Relaxed structures from a DFT study of the aqueous cleavage of the Si-N bond of Si(OSi(OH)3)(OH)2-NHSiH3 (a cluster model of nitride with silica on it) by HF; 3 further explicit waters

They can include metastable forms and fragments. Learned potentials proposed many of the starting structures.

The reactants' complex (1 F, 16 H, 1 N, 9 O and 3 Si atoms, singlet), relaxed in B3LYP-D4 in a continuum of water:
30
pbc="F F F"
O -0.068 -1.185 -2.756
Si 0.923 -1.722 -1.591
O 1.003 -3.335 -1.834
O 2.427 -1.038 -1.655
O 0.408 -1.341 -0.104
Si -0.509 -0.486 0.952
O 0.466 0.703 1.542
O -1.828 0.091 0.181
N -1.104 -1.412 2.245
Si -2.679 -2.115 2.454
F -1.169 1.076 -2.167
O 0.364 2.716 -1.288
O -0.622 3.237 1.057
O 2.396 1.352 -0.325
H -0.5 -0.296 -2.614
H 1.647 -3.854 -1.33
H 2.941 -1.121 -2.474
H 1.251 0.935 0.989
H -1.691 0.479 -0.721
H -0.449 -1.586 3.008
H -3.126 -2.778 1.204
H -2.586 -3.115 3.545
H -3.711 -1.11 2.822
H -0.307 1.998 -1.709
H -0.049 3.02 -0.407
H 1.201 2.223 -1.014
H -0.175 3.953 1.536
H -0.284 2.402 1.453
H 2.582 0.527 -0.835
H 3.248 1.783 -0.163

The products' complex (1 F, 16 H, 1 N, 9 O and 3 Si atoms, singlet), relaxed in B3LYP-D4 in a continuum of water:
30
pbc="F F F"
O -0.289 1.609 -1.299
Si 1.329 1.532 -1.156
O 1.903 2.137 -2.557
O 1.897 2.401 0.102
O 1.819 -0.024 -0.99
Si 1.774 -1.404 -0.147
O 0.261 -1.964 -0.02
O 2.484 -1.285 1.303
N -1.432 -1.187 -1.918
Si -3.114 -1.401 -1.483
F 2.666 -2.467 -0.959
O -1.596 1.585 1.007
O 1.713 1.043 2.484
O -1.186 -0.882 2.104
H -0.813 1.614 -0.445
H 2.854 2.083 -2.734
H 1.854 1.992 1
H -0.408 -1.724 -0.766
H 2.252 -0.489 1.845
H -1.125 -0.207 -1.961
H -4.065 -0.839 -2.478
H -3.365 -2.856 -1.355
H -3.328 -0.725 -0.184
H -1.431 0.717 1.458
H -1.152 -1.643 -2.79
H -1.221 2.255 1.598
H 0.792 0.996 2.791
H 2.22 1.384 3.238
H -0.632 -0.907 2.899
H -0.66 -1.343 1.412

An intermediate (1 F, 16 H, 1 N, 9 O and 3 Si atoms, singlet), relaxed in B3LYP-D4 in a continuum of water:
30
pbc="F F F"
O 0.802 -0.649 3.1
Si -0.193 -0.654 1.813
O -1.532 0.21 2.173
O -0.569 -2.216 1.433
O 0.523 -0.088 0.478
Si 0.684 1.138 -0.611
O -0.682 2.005 -1.034
O 2.14 1.311 -1.391
N 0.2 -0.116 -2.047
Si 1.42 -1.365 -2.5
F 1.111 2.3 0.595
O -1.955 -1.886 -1.014
O -2.97 0.556 -0.122
O 2.049 1.752 3.129
H 1.287 0.206 3.247
H -2.152 0.374 1.414
H -1.024 -2.757 2.096
H -0.793 2.833 -0.544
H -0.668 -0.605 -1.764
H -0.054 0.429 -2.88
H 2.319 -0.778 -3.512
H 0.68 -2.51 -3.075
H 2.146 -1.784 -1.288
H -1.524 -2.238 -0.206
H -2.355 -2.646 -1.461
H 1.68 2.396 3.753
H 2.769 1.91 -0.961
H -2.309 1.138 -0.553
H -2.791 -0.327 -0.514
H 1.761 2.06 2.245
